Relaxed structures from a DFT study of these cases:
- Zr (P63/mmc)
- pseudomorphic Zr on bare ZrN(100)

They can include metastable forms and reference structures, such as a clean host or a free molecule. Learned potentials proposed many of the starting structures, and made any amorphous part.

Whole layers (N8Zr9, net moment 0.7 μB), relaxed in r2SCAN+rVV10 with the first 4 atoms held:
17
Lattice="2.693 -1.7953 0 1.7953 2.693 0 0 0 38.1" pbc="T T F"
Zr 0 0 2
N 2.244 0.449 2
N 0 0 4.289
Zr 2.244 0.449 4.289
Zr 0 0 6.569
N 2.244 0.449 6.597
N 0 0 8.848
Zr 2.244 0.449 8.889
N 2.244 0.449 11.149
Zr 0 0 11.157
Zr 2.244 0.449 13.407
N 0 0 13.47
N 2.244 0.449 15.728
Zr 0 0 15.765
N 0 0 17.98
Zr 2.244 0.449 18.037
Zr 0 0 20.212

Whole layers (N8Zr9, net moment 2.7 μB), relaxed in r2SCAN+rVV10 with the first 4 atoms held:
17
Lattice="2.693 -1.7953 0 1.7953 2.693 0 0 0 38.1" pbc="T T F"
Zr 0 0 2
N 2.244 0.449 2
N 0 0 4.289
Zr 2.244 0.449 4.289
Zr 0 0 6.587
N 2.244 0.449 6.583
N 0 0 8.859
Zr 2.244 0.449 8.875
Zr 0 0 11.147
N 2.244 0.449 11.175
N 0 0 13.42
Zr 2.244 0.449 13.46
Zr 0 0 15.727
N 2.244 0.449 15.811
N 0 0 17.953
Zr 2.244 0.449 18.078
Zr 2.244 0.449 21.371

Whole layers (N8Zr9, net moment 0.5 μB), relaxed in r2SCAN+rVV10 with the first 4 atoms held:
17
Lattice="2.693 -1.7953 0 1.7953 2.693 0 0 0 38.1" pbc="T T F"
Zr 0 0 2
N 2.244 0.449 2
N 0 0 4.289
Zr 2.244 0.449 4.289
Zr 0 0 6.578
N 2.244 0.449 6.593
N 0 0 8.834
Zr 2.244 0.449 8.898
Zr 0 0 11.123
N 2.244 0.449 11.191
N 0 0 13.448
Zr 2.244 0.449 13.454
N 2.244 0.449 15.679
Zr 0 0 15.772
Zr 2.244 0.449 17.936
N 0 0 18.271
Zr 1.347 -0.898 20.415

Whole layers (N8Zr9, net moment 0.5 μB), relaxed in PBEsol with the first 4 atoms held:
17
Lattice="2.693 -1.7953 0 1.7953 2.693 0 0 0 38.1" pbc="T T F"
Zr 0 0 2
N 2.244 0.449 2
N 0 0 4.289
Zr 2.244 0.449 4.289
Zr 0 0 6.55
N 2.244 0.449 6.572
N 0 0 8.802
Zr 2.244 0.449 8.85
Zr 0 0 11.087
N 2.244 0.449 11.103
Zr 2.244 0.449 13.341
N 0 0 13.38
N 2.244 0.449 15.618
Zr 0 0 15.668
N 0 0 17.904
Zr 2.244 0.449 17.865
Zr 0 0 20.051

Whole layers (N8Zr9, net moment 0.5 μB), relaxed in rev-vdW-DF2 with the first 4 atoms held:
17
Lattice="2.693 -1.7953 0 1.7953 2.693 0 0 0 38.1" pbc="T T F"
Zr 0 0 2
N 2.244 0.449 2
N 0 0 4.289
Zr 2.244 0.449 4.289
Zr 0 0 6.571
N 2.244 0.449 6.596
N 0 0 8.847
Zr 2.244 0.449 8.891
Zr 0 0 11.153
N 2.244 0.449 11.16
Zr 2.244 0.449 13.418
N 0 0 13.465
N 2.244 0.449 15.722
Zr 0 0 15.77
N 0 0 18.013
Zr 2.244 0.449 18.003
Zr 0 0 20.203

Whole layers (N8Zr9, net moment 0.6 μB), relaxed in RPBE with the first 4 atoms held:
17
Lattice="2.693 -1.7953 0 1.7953 2.693 0 0 0 38.1" pbc="T T F"
Zr 0 0 2
N 2.244 0.449 2
N 0 0 4.289
Zr 2.244 0.449 4.289
Zr 0 0 6.605
N 2.244 0.449 6.628
N 0 0 8.913
Zr 2.244 0.449 8.95
Zr 0 0 11.249
N 2.244 0.449 11.245
Zr 2.244 0.449 13.534
N 0 0 13.59
Zr 0 0 15.922
N 2.244 0.449 15.879
N 0 0 18.181
Zr 2.244 0.449 18.199
Zr 0 0 20.418

Whole layers (N8Zr10, net moment 0.6 μB), relaxed in r2SCAN+rVV10 with the first 4 atoms held:
18
Lattice="2.693 -1.7953 0 1.7953 2.693 0 0 0 38.1" pbc="T T F"
Zr 0 0 2
N 2.244 0.449 2
N 0 0 4.289
Zr 2.244 0.449 4.289
Zr 0 0 6.573
N 2.244 0.449 6.596
N 0 0 8.83
Zr 2.244 0.449 8.899
Zr 0 0 11.125
N 2.244 0.449 11.188
N 0 0 13.441
Zr 2.244 0.449 13.441
N 2.244 0.449 15.705
Zr 0 0 15.775
N 0 0 18.04
Zr 2.244 0.449 17.963
Zr 0 0 20.316
Zr 2.244 0.449 22.406

Whole layers (N8Zr10, net moment 0.5 μB), relaxed in r2SCAN+rVV10 with the first 4 atoms held:
18
Lattice="2.693 -1.7953 0 1.7953 2.693 0 0 0 38.1" pbc="T T F"
Zr 0 0 2
N 2.244 0.449 2
N 0 0 4.289
Zr 2.244 0.449 4.289
Zr 0 0 6.58
N 2.244 0.449 6.591
N 0 0 8.84
Zr 2.244 0.449 8.891
Zr 0 0 11.131
N 2.244 0.449 11.189
N 0 0 13.424
Zr 2.244 0.449 13.459
Zr 0 0 15.733
N 2.244 0.449 15.743
Zr 2.244 0.449 17.955
N 0 0 18.09
Zr 1.346 -0.898 20.801
Zr 0.898 1.347 22.849

Whole layers (N8Zr10, net moment 0.4 μB), relaxed in PBEsol with the first 4 atoms held:
18
Lattice="2.693 -1.7953 0 1.7953 2.693 0 0 0 38.1" pbc="T T F"
Zr 0 0 2
N 2.244 0.449 2
N 0 0 4.289
Zr 2.244 0.449 4.289
Zr 0 0 6.556
N 2.244 0.449 6.568
N 0 0 8.8
Zr 2.244 0.449 8.851
Zr 0 0 11.074
N 2.244 0.449 11.123
N 0 0 13.363
Zr 2.244 0.449 13.369
N 2.244 0.449 15.618
Zr 0 0 15.669
Zr 2.244 0.449 17.839
N 0 0 17.937
Zr 0 0 20.177
Zr 2.244 0.449 22.214

Whole layers (N8Zr10, net moment 0.4 μB), relaxed in rev-vdW-DF2 with the first 4 atoms held:
18
Lattice="2.693 -1.7953 0 1.7953 2.693 0 0 0 38.1" pbc="T T F"
Zr 0 0 2
N 2.244 0.449 2
N 0 0 4.289
Zr 2.244 0.449 4.289
Zr 0 0 6.576
N 2.244 0.449 6.594
N 0 0 8.838
Zr 2.244 0.449 8.895
Zr 0 0 11.133
N 2.244 0.449 11.186
N 0 0 13.443
Zr 2.244 0.449 13.447
N 2.244 0.449 15.715
Zr 0 0 15.771
Zr 2.244 0.449 17.96
N 0 0 18.051
Zr 0 0 20.32
Zr 2.244 0.449 22.387

Whole layers (N8Zr10, net moment 0.5 μB), relaxed in RPBE with the first 4 atoms held:
18
Lattice="2.693 -1.7953 0 1.7953 2.693 0 0 0 38.1" pbc="T T F"
Zr 0 0 2
N 2.244 0.449 2
N 0 0 4.289
Zr 2.244 0.449 4.289
Zr 0 0 6.605
N 2.244 0.449 6.63
N 0 0 8.893
Zr 2.244 0.449 8.961
Zr 0 0 11.216
N 2.244 0.449 11.279
N 0 0 13.56
Zr 2.244 0.449 13.563
Zr 0 0 15.92
N 2.244 0.449 15.855
Zr 2.244 0.449 18.126
N 0 0 18.236
Zr 0 0 20.54
Zr 2.244 0.449 22.662

Whole layers (N8Zr11, net moment 0.6 μB), relaxed in r2SCAN+rVV10 with the first 4 atoms held:
19
Lattice="2.693 -1.7953 0 1.7953 2.693 0 0 0 38.1" pbc="T T F"
Zr 0 0 2
N 2.244 0.449 2
N 0 0 4.289
Zr 2.244 0.449 4.289
Zr 0 0 6.577
N 2.244 0.449 6.592
N 2.693 -1.795 8.844
Zr 2.244 0.449 8.89
Zr 2.693 -1.795 11.141
N 2.244 0.449 11.175
N 2.692 -1.795 13.449
Zr 2.244 0.449 13.437
N 2.244 0.449 15.727
Zr 2.692 -1.795 15.764
N 2.692 -1.795 18.017
Zr 2.244 0.449 17.995
Zr 2.692 -1.795 20.316
Zr 2.243 0.45 22.526
Zr 2.692 -1.795 24.598

Whole layers (N8Zr11, net moment 0.4 μB), relaxed in PBEsol with the first 4 atoms held:
19
Lattice="2.693 -1.7953 0 1.7953 2.693 0 0 0 38.1" pbc="T T F"
Zr 0 0 2
N 2.244 0.449 2
N 0 0 4.289
Zr 2.244 0.449 4.289
Zr 0 0 6.559
N 2.244 0.449 6.567
N 0 0 8.808
Zr 2.244 0.449 8.847
Zr 0 0 11.084
N 2.244 0.449 11.116
N 0 0 13.37
Zr 2.244 0.449 13.367
N 2.244 0.449 15.632
Zr 0 0 15.665
N 0 0 17.927
Zr 2.244 0.449 17.858
Zr 0 0 20.175
Zr 2.244 0.449 22.33
Zr 0 0 24.326

Whole layers (N8Zr11, net moment 0.3 μB), relaxed in rev-vdW-DF2 with the first 4 atoms held:
19
Lattice="2.693 -1.7953 0 1.7953 2.693 0 0 0 38.1" pbc="T T F"
Zr 0 0 2
N 2.244 0.449 2
N 0 0 4.289
Zr 2.244 0.449 4.289
Zr 0 0 6.58
N 2.244 0.449 6.591
N 0 0 8.85
Zr 2.244 0.449 8.89
Zr 0 0 11.146
N 2.244 0.449 11.177
Zr 2.244 0.449 13.446
N 0 0 13.452
N 2.244 0.449 15.733
Zr 0 0 15.765
N 0 0 18.04
Zr 2.244 0.449 17.988
Zr 0 0 20.323
Zr 2.244 0.449 22.516
Zr 0 0 24.549

Whole layers (N8Zr11, net moment 0.5 μB), relaxed in RPBE with the first 4 atoms held:
19
Lattice="2.693 -1.7953 0 1.7953 2.693 0 0 0 38.1" pbc="T T F"
Zr 0 0 2
N 2.244 0.449 2
N 0 0 4.289
Zr 2.244 0.449 4.289
Zr 0 0 6.612
N 2.244 0.449 6.626
N 0 0 8.908
Zr 2.244 0.449 8.952
Zr 0 0 11.232
N 2.244 0.449 11.268
N 0 0 13.568
Zr 2.244 0.449 13.563
Zr 0 0 15.914
N 2.244 0.449 15.879
N 0 0 18.218
Zr 2.244 0.449 18.161
Zr 0 0 20.539
Zr 2.244 0.449 22.82
Zr 0 0 24.925
